Relaxed crystal structures

FeCoGa (P63/mmc), relaxed in PBE:
{"group": "P6_3/mmc", "cell": {"a": 4.115, "c": 4.969}, "sites": [["Fe", "2a", 0, 0, 0], ["Co", "2c", "1/3", "2/3", 0.25], ["Ga", "2d", "1/3", "2/3", 0.75]]}

Co2Ga (P63/mmc), relaxed in PBE:
{"group": "P6_3/mmc", "cell": {"a": 4.097, "c": 4.887}, "sites": [["Co", "2a", 0, 0, 0], ["Co", "2c", "1/3", "2/3", 0.25], ["Ga", "2d", "1/3", "2/3", 0.75]]}

Fe2Ga (P63/mmc), relaxed in PBE:
{"group": "P6_3/mmc", "cell": {"a": 4.162, "c": 4.993}, "sites": [["Fe", "2a", 0, 0, 0], ["Fe", "2c", "1/3", "2/3", 0.25], ["Ga", "2d", "1/3", "2/3", 0.75]]}

FeNiGa (P63/mmc), relaxed in PBE:
{"group": "P6_3/mmc", "cell": {"a": 4.11, "c": 5.055}, "sites": [["Fe", "2a", 0, 0, 0], ["Ni", "2c", "1/3", "2/3", 0.25], ["Ga", "2d", "1/3", "2/3", 0.75]]}

MnFeGa (P-3m1), relaxed in PBE:
{"group": "P-3m1", "cell": {"a": 4.13, "c": 5.007}, "sites": [["Mn", "1a", 0, 0, 0], ["Mn", "1b", 0, 0, 0.5], ["Fe", "2d", "1/3", "2/3", 0.1906], ["Ga", "2d", "1/3", "2/3", 0.7047]]}
